Relaxed structures: CuSbTe

In CuSbTe, a fraction x of the Cu atoms was replaced by Fe. Every composition used one cell of 12 atoms with 4 of these sites, and the atoms and the lattice relaxed.

CuSbTe (Pnma), relaxed in PBEsol (our DFT code):
{"group": "Pnma", "cell": {"a": 12.78, "b": 4.307, "c": 6.035}, "sites": [["Cu", "4c", 0.1774, 0.25, 0.0873], ["Sb", "4c", 0.023, 0.25, 0.3497], ["Te", "4c", 0.1739, 0.75, 0.8672]]}

CuSbTe (Pnma), relaxed in SOGGA (VASP):
{"group": "Pnma", "cell": {"a": 12.717, "b": 4.294, "c": 6.001}, "sites": [["Cu", "4c", 0.1782, 0.25, 0.0842], ["Sb", "4c", 0.0248, 0.25, 0.3501], ["Te", "4c", 0.1732, 0.75, 0.8651]]}

CuSbTe (Pnma), relaxed in HISS (our DFT code):
{"group": "Pnma", "cell": {"a": 12.916, "b": 4.324, "c": 6.124}, "sites": [["Cu", "4c", 0.1747, 0.25, 0.0849], ["Sb", "4c", 0.0187, 0.25, 0.3521], ["Te", "4c", 0.1715, 0.75, 0.8568]]}

CuSbTe (Pnma), relaxed in HSE06 (our DFT code):
{"group": "Pnma", "cell": {"a": 12.941, "b": 4.348, "c": 6.14}, "sites": [["Cu", "4c", 0.1757, 0.25, 0.0838], ["Sb", "4c", 0.0199, 0.25, 0.3516], ["Te", "4c", 0.1716, 0.75, 0.8582]]}

FeCu3Sb4Te4 (Pm), spin-polarized, not the ground state, relaxed in SOGGA (VASP):
{"group": "Pm", "cell": {"a": 6.012, "b": 4.245, "c": 12.78, "beta": 90.1}, "sites": [["Cu", "1a", 0.589, 0, 0.3237], ["Cu", "1a", 0.9116, 0, 0.8238], ["Cu", "1b", 0.411, 0.5, 0.6772], ["Fe", "1b", 0.0896, 0.5, 0.1746], ["Sb", "1a", 0.6499, 0, 0.977], ["Sb", "1a", 0.8473, 0, 0.4794], ["Sb", "1b", 0.1554, 0.5, 0.5213], ["Sb", "1b", 0.3437, 0.5, 0.0263], ["Te", "1a", 0.6334, 0, 0.6763], ["Te", "1a", 0.8705, 0, 0.1765], ["Te", "1b", 0.134, 0.5, 0.8246], ["Te", "1b", 0.3647, 0.5, 0.3192]]}

FeCu3Sb4Te4 (Pm), spin-polarized, not the ground state, relaxed in HISS (our DFT code):
{"group": "Pm", "cell": {"a": 6.159, "b": 4.33, "c": 12.98, "beta": 90.18}, "sites": [["Cu", "1a", 0.582, 0, 0.3287], ["Cu", "1a", 0.9166, 0, 0.8243], ["Cu", "1b", 0.4163, 0.5, 0.675], ["Fe", "1b", 0.0922, 0.5, 0.1711], ["Sb", "1a", 0.6498, 0, 0.9794], ["Sb", "1a", 0.8527, 0, 0.483], ["Sb", "1b", 0.1466, 0.5, 0.5207], ["Sb", "1b", 0.3558, 0.5, 0.0151], ["Te", "1a", 0.6433, 0, 0.6717], ["Te", "1a", 0.8439, 0, 0.1727], ["Te", "1b", 0.1441, 0.5, 0.8267], ["Te", "1b", 0.3566, 0.5, 0.3318]]}

FeCu3Sb4Te4 (Pm), spin-polarized, not the ground state, relaxed in HSE06 (our DFT code):
{"group": "Pm", "cell": {"a": 6.171, "b": 4.35, "c": 13.005, "beta": 90.21}, "sites": [["Cu", "1a", 0.5815, 0, 0.3275], ["Cu", "1a", 0.9171, 0, 0.8234], ["Cu", "1b", 0.4164, 0.5, 0.6759], ["Fe", "1b", 0.0926, 0.5, 0.1715], ["Sb", "1a", 0.6506, 0, 0.9784], ["Sb", "1a", 0.8514, 0, 0.4822], ["Sb", "1b", 0.147, 0.5, 0.5217], ["Sb", "1b", 0.355, 0.5, 0.0169], ["Te", "1a", 0.6411, 0, 0.6722], ["Te", "1a", 0.8478, 0, 0.1734], ["Te", "1b", 0.1422, 0.5, 0.8265], ["Te", "1b", 0.3575, 0.5, 0.3304]]}

FeCuSb2Te2 (Pmc21), spin-polarized, not the ground state, relaxed in SOGGA (VASP):
{"group": "Pmc2_1", "cell": {"a": 4.221, "b": 6.02, "c": 12.849}, "sites": [["Cu", "2b", 0.5, 0.3458, 0.325], ["Fe", "2a", 0, 0.1528, 0.6757], ["Sb", "2a", 0, 0.09, 0.0226], ["Sb", "2b", 0.5, 0.4014, 0.9805], ["Te", "2a", 0, 0.1206, 0.3183], ["Te", "2b", 0.5, 0.3759, 0.678]]}

FeCuSb2Te2 (Pmc21), spin-polarized, not the ground state, relaxed in r2SCAN (our DFT code):
{"group": "Pmc2_1", "cell": {"a": 4.326, "b": 6.158, "c": 13.075}, "sites": [["Cu", "2b", 0.5, 0.3408, 0.3257], ["Fe", "2a", 0, 0.1497, 0.6736], ["Sb", "2a", 0, 0.1034, 0.0192], ["Sb", "2b", 0.5, 0.4038, 0.9799], ["Te", "2a", 0, 0.1177, 0.3251], ["Te", "2b", 0.5, 0.3884, 0.6765]]}

FeCuSb2Te2 (Pmc21), spin-polarized, not the ground state, relaxed in HISS (our DFT code):
{"group": "Pmc2_1", "cell": {"a": 4.336, "b": 6.2, "c": 13.041}, "sites": [["Cu", "2b", 0.5, 0.3312, 0.3275], ["Fe", "2a", 0, 0.1583, 0.6715], ["Sb", "2a", 0, 0.1069, 0.0171], ["Sb", "2b", 0.5, 0.3989, 0.981], ["Te", "2a", 0, 0.1064, 0.3301], ["Te", "2b", 0.5, 0.4058, 0.6727]]}

FeCuSb2Te2 (Pmc21), spin-polarized, not the ground state, relaxed in HSE06 (our DFT code):
{"group": "Pmc2_1", "cell": {"a": 4.353, "b": 6.205, "c": 13.07}, "sites": [["Cu", "2b", 0.5, 0.331, 0.3265], ["Fe", "2a", 0, 0.1574, 0.6721], ["Sb", "2a", 0, 0.1062, 0.0185], ["Sb", "2b", 0.5, 0.4005, 0.9803], ["Te", "2a", 0, 0.1076, 0.329], ["Te", "2b", 0.5, 0.4014, 0.6737]]}

Fe3CuSb4Te4 (Pm), spin-polarized, not the ground state, relaxed in SOGGA (VASP):
{"group": "Pm", "cell": {"a": 5.872, "b": 4.253, "c": 12.908, "beta": 91.44}, "sites": [["Cu", "1b", 0.3981, 0.5, 0.3229], ["Fe", "1a", 0.6032, 0, 0.6775], ["Fe", "1a", 0.8976, 0, 0.1804], ["Fe", "1b", 0.0963, 0.5, 0.8155], ["Sb", "1a", 0.6517, 0, 0.027], ["Sb", "1a", 0.8447, 0, 0.5266], ["Sb", "1b", 0.1573, 0.5, 0.4809], ["Sb", "1b", 0.338, 0.5, 0.9694], ["Te", "1a", 0.6253, 0, 0.3221], ["Te", "1a", 0.8824, 0, 0.8244], ["Te", "1b", 0.1163, 0.5, 0.1725], ["Te", "1b", 0.3892, 0.5, 0.6808]]}

Fe3CuSb4Te4 (Pm), spin-polarized, not the ground state, relaxed in HISS (our DFT code) (doubtful):
{"group": "Pm", "cell": {"a": 6.249, "b": 4.344, "c": 13.105, "beta": 90.15}, "sites": [["Cu", "1a", 0.5798, 0, 0.3273], ["Fe", "1a", 0.911, 0, 0.8318], ["Fe", "1b", 0.0908, 0.5, 0.1722], ["Fe", "1b", 0.4112, 0.5, 0.6678], ["Sb", "1a", 0.6449, 0, 0.9851], ["Sb", "1a", 0.8526, 0, 0.4786], ["Sb", "1b", 0.1419, 0.5, 0.5155], ["Sb", "1b", 0.3548, 0.5, 0.0187], ["Te", "1a", 0.6562, 0, 0.6693], ["Te", "1a", 0.8438, 0, 0.175], ["Te", "1b", 0.1565, 0.5, 0.8287], ["Te", "1b", 0.3565, 0.5, 0.3301]]}

Fe3CuSb4Te4 (Pm), spin-polarized, not the ground state, relaxed in HSE06 (our DFT code) (doubtful):
{"group": "Pm", "cell": {"a": 6.25, "b": 4.359, "c": 13.13, "beta": 90.26}, "sites": [["Cu", "1a", 0.5804, 0, 0.3263], ["Fe", "1a", 0.9109, 0, 0.8316], ["Fe", "1b", 0.0918, 0.5, 0.1726], ["Fe", "1b", 0.4101, 0.5, 0.6681], ["Sb", "1a", 0.6464, 0, 0.9839], ["Sb", "1a", 0.8506, 0, 0.4786], ["Sb", "1b", 0.143, 0.5, 0.5159], ["Sb", "1b", 0.3543, 0.5, 0.0202], ["Te", "1a", 0.6525, 0, 0.6716], ["Te", "1a", 0.8478, 0, 0.1757], ["Te", "1b", 0.154, 0.5, 0.827], ["Te", "1b", 0.3583, 0.5, 0.3284]]}

FeSbTe (Pnma), spin-polarized, not the ground state, relaxed in HISS (our DFT code) (doubtful):
{"group": "Pnma", "cell": {"a": 13.169, "b": 4.348, "c": 6.303}, "sites": [["Fe", "4c", 0.1684, 0.25, 0.0879], ["Sb", "4c", 0.0169, 0.25, 0.3564], ["Te", "4c", 0.1715, 0.75, 0.8432]]}

FeSbTe (Pnma), spin-polarized, not the ground state, relaxed in HSE06 (our DFT code) (doubtful):
{"group": "Pnma", "cell": {"a": 13.204, "b": 4.357, "c": 6.3}, "sites": [["Fe", "4c", 0.169, 0.25, 0.0896], ["Sb", "4c", 0.0178, 0.25, 0.3548], ["Te", "4c", 0.1733, 0.75, 0.8472]]}
